Relaxed structures from a DFT study of interstitial H in amorphous In-Ga-Zn oxide (In:Ga:Zn = 2:1:3)

They can include metastable forms and reference structures, such as a clean host or a free molecule. Learned potentials proposed many of the starting structures, and made any amorphous part.

A periodic cell (Ga12HIn24O90Zn36, charge -1), relaxed in r2SCAN:
163
Lattice="12.5601 0 0 0 12.5601 0 0 0 12.5601" pbc="T T T"
O 12.479 1.394 0.228
Zn 10.772 5.403 0.237
Zn 2.909 8.324 0.34
O 5.597 2.258 0.359
In 8.611 2.74 0.352
In 9.202 9.799 0.377
O 0.937 11.141 0.378
O 8.874 5.006 0.457
Ga 6.124 0.537 0.602
Zn 12.51 7.948 0.82
In 3.555 2.597 0.963
O 7.798 0.873 1.125
O 7.096 9.954 1.096
O 10.209 11.703 1.101
In 3.022 11.326 1.231
O 10.245 1.825 1.405
O 1.474 3.228 1.374
O 12.044 6.08 1.442
O 3.781 4.948 1.496
O 6.715 6.564 1.483
In 1.657 5.414 1.728
O 5.206 11.944 1.701
O 1.89 7.507 1.792
Zn 12.131 11.19 1.77
Ga 9.121 0.299 2.236
Ga 7.917 5.283 2.151
Zn 7.4 8.228 2.172
In 12.456 2.075 2.3
O 9.287 8.867 2.296
O 12.348 9.307 2.273
O 7.941 3.415 2.38
Zn 5.089 5.973 2.473
O 3.418 9.703 2.65
O 2.611 0.113 2.744
Ga 6.405 10.873 2.747
O 4.466 2.403 2.914
O 12.259 0.129 2.974
Zn 11.131 5.676 3.14
O 9.211 6.075 3.153
Zn 4.385 0.497 3.316
Ga 10.853 8.816 3.269
O 8.041 11.608 3.252
O 11.481 3.706 3.385
In 1.606 8.955 3.404
Zn 6.237 3.218 3.461
Zn 9.573 3.054 3.628
O 6.471 9.21 3.664
O 1.728 4.876 3.833
O 9.448 1.096 3.904
Zn 2.995 3.27 3.93
O 6.537 5.185 3.859
O 4.29 6.942 4.011
Zn 4.557 8.908 4.012
O 1.356 2.128 4.141
O 11.482 7.324 4.084
O 10.684 10.353 4.32
O 5.541 11.906 4.285
Zn 10.832 12.338 4.279
Zn 8.768 10.049 4.382
In 1.362 12.549 4.487
O 1.091 10.517 4.616
Zn 2.598 6.249 4.806
In 7.355 0.161 5.149
O 6.722 2.237 5.115
In 0.314 3.672 5.097
In 8.467 6.235 5.082
O 4.197 3.977 5.259
O 9.224 4.155 5.261
O 1.74 7.893 5.293
O 8.769 8.34 5.441
In 5.254 5.769 5.543
Zn 12.425 7.392 5.732
Zn 12.16 10.414 5.849
O 11.987 12.389 5.814
O 4.654 9.467 6.002
O 7.924 10.841 5.959
Zn 4.541 11.541 5.995
O 2.861 0.067 6.104
Zn 8.282 2.734 6.24
O 12.395 5.494 6.211
Zn 5.395 2.919 6.349
In 6.823 9.055 6.282
O 6.777 6.886 6.372
O 11.56 2.697 6.482
O 8.791 0.894 6.6
Zn 10.701 0.942 6.744
Zn 2.98 1.951 6.758
O 3.407 6.325 6.819
O 11.64 8.801 6.837
O 1.609 3.376 6.865
In 10.553 4.454 7.03
O 5.979 12.345 7.027
O 9.42 6.218 7.082
Zn 9.825 8.172 7.111
In 3.019 8.465 7.103
H 4.604 2.004 7.361
O 5.881 4.575 7.478
O 1.691 10.021 7.548
In 1.339 5.335 7.745
Zn 8.072 11.784 7.734
O 8.642 3.619 7.955
Zn 4.252 5.065 8.247
In 7.699 5.569 8.218
O 7.108 9.698 8.319
In 2.134 11.925 8.264
O 0.19 0.193 8.38
In 0.322 2.316 8.36
Zn 0.286 8.977 8.383
Zn 5.746 0.879 8.526
O 10.013 11.516 8.457
O 2.534 1.429 8.556
O 11.987 4.415 8.749
O 1.216 7.233 8.658
O 10.716 1.738 8.912
O 3.924 8.786 9.015
Zn 5.406 10.233 8.977
O 9.395 8.457 9.056
O 7.594 0.534 9.193
O 2.731 4.726 9.237
Ga 11.235 0.031 9.369
O 4.115 11.612 9.358
In 8.779 2.243 9.572
O 6.766 6.895 9.571
Ga 10.044 10.113 9.579
O 5.039 1.981 9.929
Zn 3.002 2.791 9.875
O 9.122 5.395 9.943
Ga 7.656 8.611 9.928
O 11.774 9.533 9.856
Ga 10.889 4.949 10.139
Zn 4.958 7.572 10.221
O 1.546 11.091 10.335
O 1.051 2.209 10.435
Zn 3.147 10.003 10.418
In 1.394 6.757 10.684
O 6.044 9.186 10.697
Zn 4.403 0.3 10.846
Zn 10.425 7.849 10.905
O 8.803 10.497 10.926
Zn 7.962 12.256 10.912
O 11.67 6.426 10.961
O 7.6 3.136 11.089
O 11.63 12.044 11.096
Ga 5.682 3.17 11.259
O 9.346 1.097 11.398
O 5.764 5.038 11.42
O 3.507 7.09 11.409
Ga 0.123 10.114 11.434
In 1.207 0.287 11.504
In 7.661 5.891 11.473
O 3.64 3.42 11.602
O 11.055 3.828 11.633
O 8.537 7.869 11.589
O 6.114 12.098 11.611
O 1.153 8.53 11.797
In 0.518 3.411 11.984
O 1.494 5.256 12.096
Zn 3.873 5.312 12.066
O 11.141 9.13 12.343
O 3.786 9.984 12.309
Zn 5.768 10.184 12.284
O 3.159 0.566 12.369
Ga 10.777 0.602 12.469

A periodic cell (Ga12HIn24O90Zn36, charge -1), relaxed in HSE06:
163
Lattice="12.5601 0 0 0 12.5601 0 0 0 12.5601" pbc="T T T"
O 12.492 1.386 0.231
Zn 10.758 5.41 0.239
In 8.641 2.754 0.344
Zn 2.907 8.318 0.345
O 5.575 2.248 0.37
In 9.222 9.851 0.419
O 0.936 11.129 0.387
O 8.857 5.004 0.471
Ga 6.134 0.54 0.6
Zn 12.504 7.958 0.847
In 3.537 2.605 0.946
O 7.817 0.875 1.09
O 7.116 9.983 1.099
O 10.22 11.725 1.127
In 3.027 11.318 1.222
O 10.263 1.838 1.38
O 1.459 3.226 1.367
O 3.732 4.94 1.461
O 12.026 6.086 1.463
O 6.712 6.586 1.45
In 1.634 5.413 1.723
O 5.218 11.948 1.698
O 1.876 7.502 1.797
Zn 12.145 11.182 1.793
Ga 9.124 0.342 2.239
Ga 7.85 5.266 2.179
Zn 7.403 8.239 2.151
In 12.456 2.079 2.305
O 9.29 8.878 2.304
O 12.338 9.286 2.322
O 7.974 3.39 2.364
Zn 5.055 5.971 2.4
O 3.418 9.693 2.636
O 2.595 0.067 2.746
Ga 6.423 10.894 2.748
O 4.427 2.389 2.896
O 12.278 0.142 2.973
Zn 11.098 5.678 3.137
O 9.155 6.064 3.163
Zn 4.36 0.482 3.293
Ga 10.833 8.818 3.306
O 8.032 11.667 3.277
Zn 6.237 3.14 3.378
O 11.496 3.712 3.393
In 1.624 8.97 3.404
Zn 9.584 3.084 3.632
O 6.419 5.09 3.679
O 6.494 9.233 3.658
O 1.714 4.891 3.83
O 9.502 1.13 3.882
Zn 2.989 3.296 3.917
O 4.3 6.947 3.975
Zn 4.585 8.904 3.991
O 1.357 2.132 4.148
O 11.336 7.302 4.168
O 10.679 10.373 4.323
O 5.522 11.909 4.276
Zn 10.852 12.359 4.275
Zn 8.768 10.112 4.419
In 1.36 12.551 4.489
O 1.089 10.524 4.611
Zn 2.629 6.241 4.818
O 6.727 2.246 5.088
In 0.324 3.67 5.107
In 8.623 6.335 5.122
In 7.292 0.17 5.181
O 4.152 4.023 5.278
O 9.239 4.202 5.277
O 1.738 7.893 5.259
In 5.319 5.753 5.427
O 8.818 8.412 5.513
Zn 12.443 7.381 5.719
Zn 12.159 10.42 5.844
O 11.987 12.396 5.818
O 4.668 9.47 5.993
O 7.879 10.863 5.981
Zn 4.527 11.546 5.988
O 2.842 0.058 6.108
Zn 8.297 2.747 6.213
O 12.417 5.483 6.234
O 6.825 6.884 6.213
Zn 5.392 2.939 6.299
In 6.83 9.046 6.274
O 11.556 2.716 6.481
O 8.794 0.898 6.561
Zn 10.709 0.963 6.746
Zn 2.964 1.924 6.791
O 3.428 6.372 6.781
O 11.678 8.798 6.845
O 1.581 3.347 6.9
In 10.564 4.456 7.044
O 5.949 12.407 6.997
O 9.444 6.231 7.136
In 3.051 8.476 7.077
Zn 9.865 8.208 7.18
H 4.579 2.103 7.379
O 5.933 4.604 7.396
O 1.724 9.998 7.577
Zn 8.134 11.826 7.719
In 1.315 5.305 7.791
O 8.662 3.598 7.954
Zn 4.258 5.077 8.106
In 7.716 5.527 8.224
O 7.086 9.62 8.305
In 2.131 11.906 8.281
O 0.195 0.188 8.384
In 0.316 2.298 8.372
Zn 0.303 8.955 8.402
Zn 5.753 0.866 8.544
O 10.021 11.497 8.489
O 2.546 1.381 8.587
O 1.173 7.18 8.714
O 11.964 4.409 8.77
O 10.715 1.718 8.894
O 3.915 8.766 9.011
Zn 5.406 10.19 8.983
O 9.401 8.479 9.101
O 7.614 0.527 9.187
O 2.791 4.688 9.166
Ga 11.246 0.023 9.374
O 4.131 11.588 9.362
O 6.75 6.852 9.537
In 8.789 2.234 9.573
Ga 10.047 10.126 9.648
O 5.05 1.968 9.942
Zn 3.016 2.791 9.855
Ga 7.635 8.547 9.903
O 11.784 9.548 9.87
O 9.095 5.352 9.961
Ga 10.868 4.946 10.157
Zn 4.938 7.561 10.22
O 1.555 11.098 10.35
O 1.042 2.206 10.432
Zn 3.156 10.004 10.42
In 1.355 6.766 10.727
O 6.049 9.157 10.697
Zn 4.4 0.289 10.85
Zn 10.393 7.856 10.947
Zn 7.976 12.277 10.927
O 11.619 6.422 11
O 8.836 10.533 10.992
O 7.602 3.086 11.097
O 11.641 12.048 11.1
Ga 5.689 3.153 11.27
O 9.38 1.105 11.381
O 5.78 5.015 11.439
O 3.484 7.076 11.411
Ga 0.125 10.118 11.445
In 1.208 0.285 11.512
In 7.653 5.887 11.498
O 3.637 3.408 11.594
O 11.055 3.827 11.645
O 8.5 7.847 11.57
O 6.121 12.104 11.613
O 1.139 8.531 11.817
In 0.504 3.393 11.982
Zn 3.869 5.296 12.037
O 1.45 5.242 12.09
O 3.796 9.978 12.314
Zn 5.791 10.185 12.271
O 3.147 0.556 12.37
O 11.13 9.141 12.36
Ga 10.788 0.605 12.473

A periodic cell (Ga12HIn24O90Zn36, charge -1), relaxed in r2SCAN:
163
Lattice="12.5601 0 0 0 12.5601 0 0 0 12.5601" pbc="T T T"
O 3.128 0.573 0.111
O 0.057 1.347 0.176
In 8.984 2.789 0.231
Zn 10.868 5.404 0.272
O 0.939 11.033 0.346
Zn 2.956 8.275 0.439
In 9.172 9.772 0.446
O 5.569 2.288 0.482
O 8.932 5.04 0.459
O 8.002 0.648 0.75
Ga 6.182 0.588 0.914
In 3.461 2.564 1.032
Zn 12.324 7.904 1.096
O 10.323 11.629 1.073
O 7.094 9.87 1.17
In 3.089 11.244 1.295
O 10.388 1.696 1.374
O 1.343 3.286 1.44
O 3.627 4.921 1.42
O 6.708 6.507 1.355
O 11.943 6.068 1.664
O 1.675 7.565 1.699
In 1.564 5.419 1.776
Zn 12.188 11.163 1.823
O 5.214 11.797 1.797
Ga 9.155 0.263 2.145
O 8.174 3.303 2.231
Ga 7.809 5.145 2.155
Zn 7.437 8.124 2.22
In 12.414 2.072 2.29
Zn 5.015 5.869 2.275
O 9.322 8.756 2.265
O 12.249 9.296 2.503
O 3.436 9.489 2.642
H 6.482 1.168 2.683
Ga 6.434 10.783 2.842
O 2.601 12.434 2.88
O 12.279 0.111 2.996
O 4.245 2.328 2.97
Zn 6.314 2.799 3.081
Zn 10.887 5.644 3.227
O 8.96 6.119 3.168
O 8.08 11.574 3.268
Zn 4.354 0.411 3.405
O 11.413 3.71 3.414
O 6.248 4.769 3.405
Ga 10.697 8.852 3.453
In 1.601 9.027 3.482
Zn 9.524 3.066 3.706
O 6.496 9.117 3.746
O 9.433 1.076 3.843
O 1.758 4.885 3.909
Zn 2.935 3.262 3.985
O 4.338 6.736 3.977
Zn 4.567 8.725 4.037
O 1.263 2.138 4.168
Zn 10.851 12.383 4.285
O 11.019 7.276 4.373
O 5.575 11.883 4.407
O 10.612 10.41 4.466
In 1.343 0.009 4.555
Zn 8.732 10.329 4.766
O 1.071 10.53 4.759
O 7.051 2.516 4.933
Zn 2.652 6.254 4.893
In 7.389 0.4 5.028
In 0.262 3.722 5.097
In 8.758 6.475 5.185
O 9.362 4.342 5.311
In 5.431 5.418 5.281
O 1.667 7.87 5.272
O 4.096 3.663 5.601
O 8.754 8.569 5.684
Zn 12.374 7.42 5.761
O 11.964 12.428 5.865
O 2.906 0.241 6.01
O 6.819 6.731 6.044
O 4.608 9.235 5.972
Zn 12.135 10.459 5.965
In 6.697 8.944 6.222
O 7.591 11.072 6.154
Zn 4.753 11.857 6.178
Zn 5.66 2.735 6.328
Zn 8.402 2.889 6.274
O 12.429 5.539 6.271
O 11.51 2.792 6.485
O 8.825 0.992 6.601
Zn 3.008 2.151 6.605
O 5.887 0.931 6.748
Zn 10.716 1.034 6.712
O 3.302 6.287 6.826
O 11.655 8.833 6.928
O 1.512 3.382 6.951
In 10.622 4.6 7.106
In 3.003 8.466 7.143
O 9.417 6.332 7.262
Zn 9.824 8.309 7.322
O 6.001 4.488 7.417
O 1.774 10.06 7.744
Zn 8.252 11.968 7.744
In 1.429 5.359 7.781
O 8.786 3.619 8.051
Zn 4.314 5.009 8.065
O 4.64 11.562 8.146
In 2.493 12.052 8.126
In 0.228 2.376 8.345
In 7.734 5.489 8.34
O 7.023 9.285 8.26
O 0.526 0.22 8.392
O 3.285 1.514 8.378
O 10.122 11.428 8.432
Zn 0.319 9.001 8.465
Zn 5.545 0.793 8.642
O 1.153 7.212 8.713
O 10.813 1.531 8.781
O 11.939 4.427 8.842
Zn 5.365 10.02 8.931
O 3.852 8.697 9.116
O 2.886 4.719 9.224
O 9.393 8.505 9.24
Ga 11.506 12.42 9.222
O 7.554 0.405 9.269
In 8.871 2.051 9.484
O 6.684 6.758 9.703
Ga 10.014 10.177 9.739
Zn 3.12 2.77 9.824
Ga 7.565 8.486 9.916
O 11.796 9.677 9.89
O 9.104 5.497 10.08
O 5.079 1.9 10.204
Ga 10.847 4.918 10.246
O 1.104 2.145 10.262
Zn 4.895 7.54 10.326
O 2.753 11.755 10.299
Zn 2.965 9.8 10.529
In 1.352 6.816 10.738
O 6.019 9.216 10.699
Zn 10.23 7.695 10.937
O 11.876 11.985 11.016
Zn 4.329 0.26 11.104
O 7.787 3.031 11.062
O 11.607 6.435 11.059
O 8.904 10.661 11.108
Zn 7.937 12.386 11.19
O 9.608 1.116 11.293
Ga 5.963 3.012 11.369
O 1.417 8.822 11.359
In 1.349 0.264 11.483
O 5.727 4.829 11.525
O 3.498 6.997 11.53
Ga 12.527 10.003 11.593
O 3.073 3.325 11.7
O 11.127 3.777 11.719
In 7.548 5.927 11.663
O 8.417 7.923 11.655
O 6.032 12.152 11.794
In 0.742 3.365 11.902
Zn 3.782 5.132 11.972
O 1.279 5.37 12.162
Zn 5.799 10.213 12.333
Ga 10.946 0.515 12.408
O 11.183 8.96 12.427
O 3.826 9.907 12.386

A periodic cell (Ga12HIn24O90Zn36, charge -1), relaxed in HSE06:
163
Lattice="12.5601 0 0 0 12.5601 0 0 0 12.5601" pbc="T T T"
O 3.118 0.573 0.124
O 0.06 1.35 0.179
In 8.973 2.783 0.237
Zn 10.871 5.394 0.271
O 0.94 11.036 0.344
Zn 2.95 8.275 0.44
O 5.559 2.269 0.479
O 8.928 5.031 0.452
In 9.187 9.797 0.46
O 8.003 0.658 0.754
Ga 6.185 0.578 0.898
In 3.46 2.569 1.028
Zn 12.32 7.9 1.109
O 10.326 11.646 1.083
O 7.115 9.892 1.16
In 3.1 11.241 1.302
O 10.392 1.714 1.364
O 1.34 3.284 1.441
O 3.616 4.927 1.414
O 6.718 6.511 1.364
O 11.942 6.059 1.665
O 1.67 7.555 1.699
In 1.561 5.415 1.774
Zn 12.195 11.173 1.824
O 5.223 11.796 1.795
Ga 9.154 0.281 2.146
O 8.185 3.308 2.225
Ga 7.821 5.149 2.151
Zn 7.434 8.145 2.201
In 12.414 2.082 2.292
Zn 5.021 5.857 2.259
O 9.329 8.755 2.256
O 12.248 9.299 2.506
O 3.417 9.477 2.639
H 6.482 1.143 2.695
Ga 6.444 10.8 2.844
O 2.618 12.408 2.894
O 12.298 0.129 2.99
O 4.232 2.341 2.957
Zn 6.331 2.788 3.07
Zn 10.901 5.644 3.235
O 8.972 6.095 3.181
O 8.079 11.591 3.28
Zn 4.368 0.425 3.382
O 11.431 3.703 3.428
O 6.255 4.755 3.378
Ga 10.695 8.853 3.453
In 1.592 9.035 3.478
Zn 9.537 3.066 3.698
O 6.484 9.134 3.723
O 9.457 1.077 3.829
O 1.746 4.888 3.909
Zn 2.933 3.274 3.988
O 4.334 6.713 3.969
Zn 4.569 8.706 4.024
O 1.272 2.14 4.192
Zn 10.869 12.378 4.273
O 11.021 7.283 4.371
O 5.577 11.905 4.415
O 10.602 10.408 4.46
In 1.351 0.009 4.551
O 1.06 10.54 4.74
Zn 8.728 10.332 4.779
O 7.06 2.507 4.932
Zn 2.646 6.261 4.894
In 7.383 0.397 5.034
In 0.267 3.715 5.112
In 5.459 5.406 5.229
In 8.758 6.47 5.184
O 1.66 7.883 5.248
O 9.371 4.341 5.32
O 4.099 3.688 5.613
O 8.752 8.561 5.684
Zn 12.378 7.412 5.758
O 6.81 6.746 5.947
O 11.966 12.426 5.858
O 2.884 0.243 6.025
O 4.615 9.19 5.962
Zn 12.132 10.456 5.953
In 6.696 8.927 6.206
O 7.584 11.069 6.162
Zn 4.743 11.916 6.183
Zn 5.67 2.755 6.319
Zn 8.426 2.875 6.268
O 12.43 5.532 6.282
O 11.512 2.803 6.497
O 8.843 0.976 6.567
Zn 2.977 2.149 6.627
Zn 10.737 1.038 6.721
O 5.891 0.955 6.758
O 3.238 6.317 6.841
O 11.656 8.826 6.929
O 1.496 3.384 6.977
In 10.62 4.602 7.106
In 3.012 8.486 7.132
O 9.388 6.314 7.266
Zn 9.821 8.296 7.323
O 6.023 4.52 7.388
Zn 8.273 11.989 7.734
In 1.419 5.361 7.802
O 1.777 10.052 7.752
Zn 4.304 5.027 7.989
O 8.785 3.596 8.058
O 4.631 11.56 8.144
In 2.486 12.053 8.14
O 7.001 9.225 8.239
O 0.526 0.237 8.392
O 3.298 1.5 8.386
In 0.213 2.388 8.365
In 7.743 5.451 8.367
Zn 0.317 8.982 8.47
O 10.13 11.437 8.453
Zn 5.529 0.799 8.644
O 10.812 1.531 8.789
O 11.915 4.427 8.842
O 1.103 7.178 8.764
Zn 5.367 10.003 8.9
O 3.841 8.703 9.112
O 2.909 4.702 9.188
O 9.389 8.522 9.243
Ga 11.516 12.427 9.232
O 7.567 0.417 9.264
In 8.878 2.05 9.499
O 6.683 6.731 9.702
Zn 3.118 2.781 9.818
Ga 10.019 10.183 9.751
Ga 7.557 8.456 9.901
O 11.799 9.687 9.899
O 9.095 5.464 10.085
O 5.077 1.902 10.216
O 1.101 2.151 10.27
Ga 10.845 4.918 10.255
Zn 4.887 7.549 10.321
O 2.738 11.761 10.308
Zn 2.959 9.804 10.539
O 6.026 9.21 10.683
In 1.338 6.821 10.77
Zn 10.224 7.715 10.951
O 11.884 11.996 11.02
Zn 4.32 0.272 11.121
O 7.786 3.006 11.074
O 11.579 6.434 11.078
O 8.926 10.666 11.128
Zn 7.943 12.383 11.177
O 9.612 1.119 11.297
Ga 5.965 3.006 11.378
O 1.41 8.821 11.371
In 1.347 0.266 11.498
O 5.747 4.821 11.547
O 3.49 6.993 11.526
O 8.403 7.907 11.641
Ga 12.526 10.008 11.6
O 3.067 3.326 11.707
O 11.144 3.776 11.713
In 7.556 5.922 11.663
O 6.034 12.149 11.788
In 0.745 3.362 11.908
Zn 3.793 5.13 11.972
O 1.262 5.364 12.163
Zn 5.81 10.208 12.318
Ga 10.948 0.529 12.412
O 11.181 8.971 12.433
O 3.829 9.91 12.397

A periodic cell (Ga12HIn24O90Zn36, charge -1), relaxed in r2SCAN:
163
Lattice="12.5601 0 0 0 12.5601 0 0 0 12.5601" pbc="T T T"
O 3.169 0.602 0.065
O 0.027 1.39 0.233
O 0.954 11.047 0.23
O 5.608 2.291 0.335
Zn 2.901 8.324 0.265
In 8.576 2.673 0.373
In 9.224 9.736 0.392
Zn 10.789 5.052 0.472
Ga 6.061 0.545 0.645
O 8.877 4.902 0.557
In 3.535 2.576 1.007
Zn 12.362 7.809 1.035
O 10.265 11.645 0.985
O 7.792 0.789 1.066
O 7.093 9.924 1.123
O 10.267 1.755 1.312
O 1.45 3.288 1.444
O 6.772 6.493 1.416
In 3.122 11.297 1.358
O 3.783 4.995 1.498
O 11.976 5.98 1.565
O 1.743 7.59 1.678
Zn 12.19 11.23 1.682
In 1.687 5.43 1.796
O 5.237 11.972 1.829
Ga 9.183 0.233 2.116
Zn 7.42 8.181 2.148
In 12.449 2.084 2.288
Ga 7.88 5.203 2.29
O 9.327 8.782 2.258
O 12.303 9.374 2.264
O 7.971 3.324 2.406
Zn 5.09 5.908 2.536
O 3.443 9.647 2.832
Ga 6.407 10.835 2.79
O 12.224 0.102 2.931
O 4.444 2.413 2.877
O 2.608 12.538 2.893
O 8.105 11.525 3.183
Zn 11.051 5.713 3.271
O 9.133 6.082 3.289
Ga 10.832 8.915 3.306
Zn 6.195 3.148 3.368
O 11.361 3.712 3.389
In 1.579 8.974 3.453
Zn 4.349 0.51 3.564
O 6.558 9.161 3.688
O 9.437 1.044 3.822
Zn 9.487 3.036 3.766
O 6.468 5.085 3.784
O 1.804 4.844 3.906
O 1.21 2.086 4.134
Zn 3.012 3.081 4.083
O 4.335 6.828 4.103
O 11.511 7.415 4.072
Zn 4.631 8.764 4.084
Zn 10.831 12.315 4.239
O 10.499 10.375 4.393
O 5.637 11.864 4.428
Zn 8.603 9.973 4.481
In 1.266 12.466 4.524
O 0.799 10.439 4.63
In 7.606 0.195 4.914
O 6.853 2.155 4.902
Zn 2.633 6.234 4.906
In 0.252 3.73 5.037
In 8.482 6.249 5.239
O 3.802 1.455 5.332
O 1.759 7.905 5.346
O 9.097 4.126 5.391
O 4.288 3.848 5.53
O 8.81 8.372 5.634
H 3.332 0.596 5.736
In 5.283 5.619 5.717
Zn 12.424 7.458 5.742
O 11.888 12.396 5.844
Zn 11.919 10.434 5.91
O 7.702 10.932 6.043
Zn 4.63 11.282 6.046
O 2.758 11.988 6.038
O 4.724 9.28 6.056
Zn 5.464 2.174 6.248
O 12.221 5.559 6.172
O 6.775 6.86 6.312
O 11.555 2.721 6.435
Zn 8.035 2.765 6.428
In 6.84 8.97 6.437
O 8.75 0.91 6.595
Zn 10.653 1.034 6.716
Zn 3.211 2.81 6.807
O 1.474 3.601 6.828
O 3.412 6.286 6.854
O 11.647 8.814 6.936
In 10.507 4.421 7.072
In 3.038 8.404 7.195
O 9.363 6.195 7.261
Zn 9.86 8.116 7.292
In 1.176 5.427 7.749
Zn 8.264 11.76 7.73
O 5.872 4.809 7.848
O 4.8 11.784 8.05
O 8.695 3.587 8.11
O 1.964 10.001 8.129
In 2.485 12.112 8.108
O 2.722 1.72 8.256
In 0.389 2.308 8.278
O 0.474 0.171 8.354
Zn 5.759 1.03 8.374
Zn 0.32 9.011 8.43
O 7.268 9.64 8.393
O 10.13 11.419 8.415
Zn 4.202 5.25 8.479
In 7.741 5.508 8.528
O 1.338 7.327 8.538
O 11.966 4.353 8.73
O 10.803 1.574 8.782
O 4.124 8.736 9.022
Zn 5.478 10.245 8.993
O 7.546 0.4 9.138
O 9.525 8.43 9.236
Ga 11.474 12.457 9.225
O 2.578 4.877 9.336
In 8.872 2.042 9.533
Ga 10.132 10.113 9.666
O 6.876 6.944 9.844
O 11.944 9.881 9.849
Zn 3.043 2.798 9.857
O 4.966 1.914 10.038
Ga 7.734 8.684 10.058
Zn 2.81 9.799 10.102
Ga 11.025 4.963 10.205
O 9.245 5.527 10.201
O 2.753 11.8 10.242
O 1.106 2.151 10.337
Zn 5.06 7.639 10.339
O 11.894 6.544 10.605
In 1.546 6.703 10.587
O 6.098 9.332 10.716
Zn 10.324 7.545 10.923
Zn 7.887 12.205 10.933
Zn 4.292 0.256 10.952
O 7.71 3.034 11.034
O 8.845 10.482 10.959
O 11.801 12.155 11.018
Ga 5.859 3.064 11.202
O 1.526 8.764 11.241
O 9.367 0.995 11.346
O 5.772 4.892 11.434
O 3.616 7.034 11.449
In 1.312 0.276 11.499
Ga 0.071 9.899 11.573
O 6.028 12.108 11.636
O 3.217 3.422 11.693
O 11.3 3.839 11.655
In 7.607 5.959 11.739
O 8.564 7.919 11.771
In 0.845 3.44 11.93
Zn 3.912 5.234 12.092
O 1.407 5.44 12.208
O 11.237 8.885 12.325
Ga 10.882 0.633 12.362
Zn 5.72 10.178 12.366
O 3.809 9.975 12.464

A periodic cell (Ga12HIn24O90Zn36, charge -1), relaxed in HSE06:
163
Lattice="12.5601 0 0 0 12.5601 0 0 0 12.5601" pbc="T T T"
O 3.157 0.591 0.072
O 0.026 1.381 0.24
O 0.948 11.038 0.231
O 5.586 2.273 0.341
Zn 2.899 8.32 0.262
In 8.587 2.675 0.382
In 9.225 9.739 0.396
Zn 10.78 5.044 0.476
Ga 6.067 0.54 0.646
O 8.866 4.9 0.563
In 3.518 2.564 0.996
Zn 12.362 7.804 1.05
O 10.265 11.647 0.995
O 7.795 0.795 1.058
O 7.108 9.94 1.125
O 10.268 1.757 1.302
O 1.437 3.284 1.439
O 6.779 6.505 1.409
In 3.14 11.292 1.374
O 3.754 4.995 1.478
O 11.967 5.974 1.571
O 1.74 7.581 1.68
Zn 12.191 11.218 1.69
In 1.676 5.424 1.782
O 5.248 11.973 1.834
Ga 9.183 0.244 2.112
Zn 7.424 8.196 2.149
O 9.337 8.777 2.245
In 12.452 2.082 2.292
Ga 7.851 5.196 2.303
O 12.305 9.357 2.289
O 7.983 3.319 2.398
Zn 5.067 5.912 2.497
O 3.434 9.646 2.845
Ga 6.42 10.847 2.794
O 12.233 0.107 2.925
O 4.417 2.407 2.861
O 2.607 12.517 2.9
O 8.106 11.542 3.193
Zn 6.192 3.11 3.334
Zn 11.031 5.707 3.267
O 9.105 6.062 3.306
Ga 10.822 8.908 3.313
O 11.366 3.703 3.401
In 1.585 8.983 3.455
Zn 4.34 0.511 3.568
O 6.409 5.039 3.71
O 6.558 9.182 3.683
O 9.446 1.042 3.813
Zn 9.483 3.039 3.78
O 1.786 4.847 3.899
O 1.199 2.086 4.137
Zn 3.005 3.094 4.076
O 4.322 6.829 4.069
O 11.444 7.402 4.104
Zn 4.639 8.76 4.086
Zn 10.843 12.316 4.231
O 10.502 10.376 4.385
O 5.642 11.883 4.433
Zn 8.611 10.002 4.512
In 1.267 12.467 4.523
O 0.808 10.448 4.621
In 7.606 0.206 4.912
O 6.864 2.157 4.888
Zn 2.634 6.236 4.895
In 0.25 3.726 5.044
O 3.787 1.468 5.33
In 8.53 6.285 5.261
O 1.75 7.907 5.328
O 9.099 4.143 5.412
O 4.272 3.861 5.549
In 5.297 5.614 5.648
H 3.325 0.614 5.732
Zn 12.424 7.449 5.735
O 8.827 8.399 5.667
O 11.89 12.397 5.835
Zn 11.928 10.43 5.897
O 2.75 12.01 6.044
O 6.755 6.905 6.129
O 4.722 9.296 6.056
O 7.691 10.95 6.057
Zn 4.627 11.299 6.055
Zn 5.464 2.191 6.228
O 12.226 5.554 6.192
O 11.555 2.739 6.446
Zn 8.042 2.769 6.44
In 6.837 8.974 6.418
O 8.77 0.917 6.571
Zn 10.677 1.044 6.722
Zn 3.179 2.79 6.797
O 1.455 3.599 6.838
O 3.436 6.32 6.822
O 11.659 8.811 6.939
In 10.508 4.426 7.08
In 3.05 8.407 7.182
O 9.346 6.196 7.285
Zn 9.867 8.128 7.319
Zn 8.3 11.809 7.712
O 5.931 4.884 7.793
In 1.162 5.407 7.775
O 8.721 3.576 8.136
O 1.963 9.99 8.108
O 4.791 11.782 8.063
In 2.48 12.117 8.109
O 0.47 0.174 8.344
O 2.708 1.712 8.263
In 0.394 2.303 8.291
Zn 5.762 1.043 8.378
Zn 4.226 5.269 8.393
Zn 0.323 8.991 8.438
O 7.245 9.565 8.38
O 10.136 11.422 8.438
In 7.771 5.475 8.581
O 1.342 7.299 8.557
O 11.961 4.355 8.739
O 10.811 1.572 8.787
O 4.115 8.731 9.018
Zn 5.483 10.224 8.97
O 7.564 0.408 9.139
Ga 11.484 12.462 9.233
O 2.627 4.851 9.29
O 9.523 8.444 9.255
In 8.889 2.034 9.548
Ga 10.131 10.123 9.69
Zn 3.044 2.812 9.85
O 6.876 6.917 9.874
O 11.94 9.869 9.859
O 4.963 1.921 10.053
Ga 7.726 8.655 10.055
Zn 2.783 9.797 10.063
Ga 11.031 4.969 10.215
O 9.248 5.513 10.226
O 2.736 11.796 10.241
O 1.099 2.145 10.345
Zn 5.054 7.655 10.349
O 11.891 6.548 10.608
In 1.542 6.708 10.599
O 6.107 9.328 10.716
Zn 10.328 7.559 10.932
Zn 7.893 12.209 10.934
Zn 4.282 0.257 10.956
O 8.857 10.491 10.981
O 11.815 12.153 11.018
O 7.717 2.996 11.054
Ga 5.871 3.049 11.22
O 1.528 8.766 11.235
O 9.387 0.986 11.341
O 3.607 7.021 11.443
In 1.311 0.27 11.514
O 5.793 4.872 11.46
Ga 0.072 9.896 11.577
O 6.027 12.114 11.637
O 3.193 3.413 11.701
O 11.313 3.847 11.658
In 7.603 5.973 11.773
O 8.564 7.921 11.774
In 0.843 3.43 11.931
Zn 3.917 5.218 12.077
O 1.388 5.431 12.193
O 11.242 8.889 12.337
Ga 10.888 0.625 12.367
Zn 5.733 10.185 12.362
O 3.825 9.967 12.51
